Relaxed structures from a DFT study of CH3CCHCCH2 adsorbed on Al/Co-terminated CoAl(110)

They can include metastable forms and reference structures, such as a clean host or a free molecule. Learned potentials proposed many of the starting structures, and made any amorphous part.

A slab (Al32C5Co32H6), relaxed in rev-vdW-DF2 with the first 32 atoms held:
75
Lattice="9.8332 0 0 -3.2777 9.2708 0 0 0 22.5" pbc="T T F"
Al 0 0 6
Co 2.458 0 6
Al 4.917 0 6
Co 7.375 0 6
Co -0.819 2.318 6
Al 1.639 2.318 6
Co 4.097 2.318 6
Al 6.555 2.318 6
Al -1.639 4.635 6
Co 0.819 4.635 6
Al 3.278 4.635 6
Co 5.736 4.635 6
Co -2.458 6.953 6
Al 0 6.953 6
Co 2.458 6.953 6
Al 4.917 6.953 6
Co 0.819 1.159 8.007
Al 3.278 1.159 8.007
Co 5.736 1.159 8.007
Al 8.194 1.159 8.007
Al 0 3.477 8.007
Co 2.458 3.477 8.007
Al 4.917 3.477 8.007
Co 7.375 3.477 8.007
Co -0.819 5.794 8.007
Al 1.639 5.794 8.007
Co 4.097 5.794 8.007
Al 6.555 5.794 8.007
Al -1.639 8.112 8.007
Co 0.819 8.112 8.007
Al 3.278 8.112 8.007
Co 5.736 8.112 8.007
Co 2.457 0.001 9.995
Al 4.913 0.009 10.025
Co 7.351 0.001 10.024
Co -0.808 2.315 9.995
Al 1.636 2.303 10.006
Co 4.098 2.318 10
Al 6.572 2.307 10.028
Al -1.625 4.645 9.994
Co 0.833 4.621 9.993
Al 3.277 4.643 10.004
Co 5.729 4.646 10.007
Al -0.011 6.955 10.013
Co 2.463 6.953 10.006
Co 7.364 6.954 10.001
Al 6.552 9.265 10.016
Al 4.909 6.944 10.062
Co 0.835 1.141 11.943
Co 7.483 3.515 11.912
Co -0.827 5.774 11.939
Co 0.817 8.126 11.928
Co 2.508 3.502 11.958
Al 5.067 3.452 12.01
Co 5.747 8.128 11.963
Al 3.271 1.171 12.126
Co 5.713 1.177 12.074
Al 8.219 1.169 12.095
Co 4.032 5.653 12.096
Al 1.581 5.843 12.075
Al 6.556 5.806 12.132
Al -1.627 8.095 12.141
Al 3.284 8.07 12.112
Al 0.071 3.48 12.162
C 3.57 3.996 13.481
C 5.207 2.007 13.791
C 3.323 5.338 13.986
C 4.482 3.119 14.227
H 2.281 5.591 14.257
H 4.008 5.745 14.747
H 5.914 0.227 14.833
H 7.068 1.566 14.838
C 5.996 1.319 14.899
H 4.637 3.422 15.274
H 5.631 1.635 15.892

A slab (Al32C5Co32H6), relaxed in rev-vdW-DF2 with the first 32 atoms held:
75
Lattice="9.8332 0 0 -3.2777 9.2708 0 0 0 22.5" pbc="T T F"
Al 0 0 6
Co 2.458 0 6
Al 4.917 0 6
Co 7.375 0 6
Co -0.819 2.318 6
Al 1.639 2.318 6
Co 4.097 2.318 6
Al 6.555 2.318 6
Al -1.639 4.635 6
Co 0.819 4.635 6
Al 3.278 4.635 6
Co 5.736 4.635 6
Co -2.458 6.953 6
Al 0 6.953 6
Co 2.458 6.953 6
Al 4.917 6.953 6
Co 0.819 1.159 8.007
Al 3.278 1.159 8.007
Co 5.736 1.159 8.007
Al 8.194 1.159 8.007
Al 0 3.477 8.007
Co 2.458 3.477 8.007
Al 4.917 3.477 8.007
Co 7.375 3.477 8.007
Co -0.819 5.794 8.007
Al 1.639 5.794 8.007
Co 4.097 5.794 8.007
Al 6.555 5.794 8.007
Al -1.639 8.112 8.007
Co 0.819 8.112 8.007
Al 3.278 8.112 8.007
Co 5.736 8.112 8.007
Al 1.637 2.318 10.043
Co 4.064 2.314 10.035
Al 6.544 2.324 9.995
Co 9.012 2.317 9.985
Co 0.832 4.627 9.994
Al 3.271 4.632 10.032
Co 5.72 4.645 9.984
Al 8.179 4.64 9.987
Co 2.472 6.949 9.985
Co -2.465 6.985 10.023
Al 0.005 6.955 9.994
Al 4.918 6.962 10.03
Al 1.643 9.269 9.995
Co 4.109 9.263 9.99
Al 0.005 0.008 10.063
Co 2.449 0.008 10.055
Co 5.73 1.172 11.903
Co 7.333 3.507 11.924
Co -0.836 5.776 11.889
Co 4.094 5.805 11.943
Co 0.869 8.095 11.9
Co 0.675 1.316 12.021
Al 8.109 1.217 12.076
Al -0.1 3.542 12.077
Co 2.391 3.517 12.054
Al 4.917 3.473 12.072
Al 1.609 5.821 12.078
Al 6.553 5.802 12.075
Al 3.277 8.139 12.131
Co 5.68 8.15 12.066
Al 3.346 1.073 12.211
Al -1.521 8.032 12.189
C 2.044 1.673 13.61
C -2.646 8.843 13.61
H 2.59 3.912 13.727
C 0.918 0.915 14.037
C 6.024 8.135 14.083
C 2.316 2.957 14.342
H 6.165 7.11 14.445
H 5.3 8.683 14.706
H 0.281 1.341 14.834
H 3.225 2.872 14.961
H 1.47 3.287 14.971

A slab (Al32C5Co32H6), relaxed in rev-vdW-DF2 with the first 32 atoms held:
75
Lattice="9.8332 0 0 -3.2777 9.2708 0 0 0 22.5" pbc="T T F"
Al 0 0 6
Co 2.458 0 6
Al 4.917 0 6
Co 7.375 0 6
Co -0.819 2.318 6
Al 1.639 2.318 6
Co 4.097 2.318 6
Al 6.555 2.318 6
Al -1.639 4.635 6
Co 0.819 4.635 6
Al 3.278 4.635 6
Co 5.736 4.635 6
Co -2.458 6.953 6
Al 0 6.953 6
Co 2.458 6.953 6
Al 4.917 6.953 6
Co 0.819 1.159 8.007
Al 3.278 1.159 8.007
Co 5.736 1.159 8.007
Al 8.194 1.159 8.007
Al 0 3.477 8.007
Co 2.458 3.477 8.007
Al 4.917 3.477 8.007
Co 7.375 3.477 8.007
Co -0.819 5.794 8.007
Al 1.639 5.794 8.007
Co 4.097 5.794 8.007
Al 6.555 5.794 8.007
Al -1.639 8.112 8.007
Co 0.819 8.112 8.007
Al 3.278 8.112 8.007
Co 5.736 8.112 8.007
Al -0.003 0.007 10.023
Co 2.431 0.006 10.027
Co 7.371 -0.001 9.992
Al 1.654 2.309 10.017
Co 4.101 2.316 9.998
Al 6.546 2.307 10.014
Co 9.006 2.323 10.015
Al -1.637 4.631 10.009
Al 3.29 4.641 9.995
Co 5.756 4.616 10.011
Co 0.817 4.654 9.987
Co -2.441 6.945 10.017
Co 2.454 6.957 9.997
Al 4.909 6.957 10.01
Al 1.63 9.264 10.01
Al 0 6.95 10.051
Co 5.706 1.132 11.932
Co 2.546 3.512 11.921
Co 4.08 5.784 11.938
Co 5.739 8.113 11.932
Al 0.171 3.505 11.974
Co 7.369 3.497 12.047
Co 0.823 8.133 11.957
Al 8.131 1.142 12.072
Co 0.76 1.195 12.072
Al 3.278 1.166 12.117
Co -0.826 5.68 12.108
Al 1.662 5.819 12.12
Al 6.474 5.826 12.056
Al -1.633 8.081 12.11
Al 4.939 3.474 12.154
Al 3.281 8.102 12.153
C -1.405 4.327 13.381
C -0.187 1.953 13.54
C 8.49 2.906 13.76
C -1.371 5.573 14.087
H 7.523 6.063 14.387
H 7.98 2.713 14.717
H 1.126 0.702 14.765
H -0.568 5.739 14.816
C 0.306 1.421 14.874
H 9.312 0.921 15.408
H 0.653 2.26 15.504

A slab (Al32C5Co32H6), relaxed in rev-vdW-DF2 with the first 32 atoms held:
75
Lattice="9.8332 0 0 -3.2777 9.2708 0 0 0 22.5" pbc="T T F"
Al 0 0 6
Co 2.458 0 6
Al 4.917 0 6
Co 7.375 0 6
Co -0.819 2.318 6
Al 1.639 2.318 6
Co 4.097 2.318 6
Al 6.555 2.318 6
Al -1.639 4.635 6
Co 0.819 4.635 6
Al 3.278 4.635 6
Co 5.736 4.635 6
Co -2.458 6.953 6
Al 0 6.953 6
Co 2.458 6.953 6
Al 4.917 6.953 6
Co 0.819 1.159 8.007
Al 3.278 1.159 8.007
Co 5.736 1.159 8.007
Al 8.194 1.159 8.007
Al 0 3.477 8.007
Co 2.458 3.477 8.007
Al 4.917 3.477 8.007
Co 7.375 3.477 8.007
Co -0.819 5.794 8.007
Al 1.639 5.794 8.007
Co 4.097 5.794 8.007
Al 6.555 5.794 8.007
Al -1.639 8.112 8.007
Co 0.819 8.112 8.007
Al 3.278 8.112 8.007
Co 5.736 8.112 8.007
Al 0.001 0.006 10.028
Co 2.449 0.003 9.993
Al 4.902 0.013 10.029
Co -0.818 2.317 9.995
Al 1.641 2.321 10.009
Co 4.123 2.31 10.016
Al 6.561 2.317 10.019
Al -1.626 4.635 10.016
Co 0.83 4.635 9.999
Al 3.281 4.634 10.04
Co 5.735 4.643 10.006
Al -0.011 6.949 9.994
Co 2.463 6.942 10.01
Al 4.906 6.942 9.988
Co 7.344 6.969 10.019
Co 4.101 9.266 10.009
Co 0.827 1.195 11.949
Co 7.372 3.477 11.937
Co -0.796 5.824 11.936
Co 0.743 8.075 11.924
Co 2.442 3.452 11.95
Co 4.136 5.858 12.042
Co 5.646 8.061 12.019
Al 3.121 8.16 12.011
Al 3.262 1.148 12.102
Co 5.757 1.188 12.112
Al 8.216 1.172 12.075
Al 4.906 3.508 12.073
Al 1.64 5.781 12.137
Al 6.645 5.762 12.088
Al -1.67 8.124 12.117
Al -0.011 3.503 12.155
C 5.219 6.785 13.642
C 4.681 8.129 13.573
H 4.357 5.97 13.749
C 6.245 0.662 13.852
C 3.751 8.839 14.335
H 5.959 6.515 14.414
H 4.702 2.015 14.658
C 5.571 1.428 14.976
H 6.307 2.134 15.402
H 3.563 8.487 15.36
H 5.259 0.746 15.787

A slab (Al32C5Co32H6), relaxed in rev-vdW-DF2 with the first 32 atoms held:
75
Lattice="9.8332 0 0 -3.2777 9.2708 0 0 0 22.5" pbc="T T F"
Al 0 0 6
Co 2.458 0 6
Al 4.917 0 6
Co 7.375 0 6
Co -0.819 2.318 6
Al 1.639 2.318 6
Co 4.097 2.318 6
Al 6.555 2.318 6
Al -1.639 4.635 6
Co 0.819 4.635 6
Al 3.278 4.635 6
Co 5.736 4.635 6
Co -2.458 6.953 6
Al 0 6.953 6
Co 2.458 6.953 6
Al 4.917 6.953 6
Co 0.819 1.159 8.007
Al 3.278 1.159 8.007
Co 5.736 1.159 8.007
Al 8.194 1.159 8.007
Al 0 3.477 8.007
Co 2.458 3.477 8.007
Al 4.917 3.477 8.007
Co 7.375 3.477 8.007
Co -0.819 5.794 8.007
Al 1.639 5.794 8.007
Co 4.097 5.794 8.007
Al 6.555 5.794 8.007
Al -1.639 8.112 8.007
Co 0.819 8.112 8.007
Al 3.278 8.112 8.007
Co 5.736 8.112 8.007
Al 0.003 0.004 10.01
Al 4.925 0.006 10.021
Co 7.379 0.001 9.996
Co -0.82 2.318 9.997
Al 1.637 2.314 10.01
Co 4.098 2.317 9.99
Al 6.561 2.328 10.005
Co 0.82 4.631 9.996
Al 3.275 4.635 10.032
Al 8.187 4.626 10.005
Co 5.706 4.657 10.011
Al -0.002 6.943 10.02
Co -2.456 6.953 9.99
Co 2.443 6.964 10.027
Al 4.917 6.957 10.031
Co -0.79 9.25 10.021
Co 0.825 1.155 11.931
Co 5.77 1.19 11.921
Co 2.451 3.443 11.945
Co 7.374 3.476 11.943
Co -0.835 5.752 11.921
Co 5.767 8.13 11.945
Al 3.273 1.159 12.092
Al 4.923 3.459 12.101
Al 1.635 5.742 12.078
Co 4.093 5.802 12.102
Al 6.578 5.794 12.096
Al -1.639 8.117 12.094
Co 0.855 8.085 12.067
Al 3.325 8.136 12.079
Al 8.213 1.171 12.163
Al -0.007 3.455 12.162
C 1.575 7.582 13.691
C 3.635 6.169 13.867
C 0.433 8.376 14.043
C 2.551 6.916 14.422
H 3.891 0.086 14.502
H -0.425 7.863 14.498
H 5.341 4.969 14.601
C 4.527 5.608 14.96
H 4.975 6.446 15.526
H 2.474 6.981 15.518
H 3.917 5.023 15.672
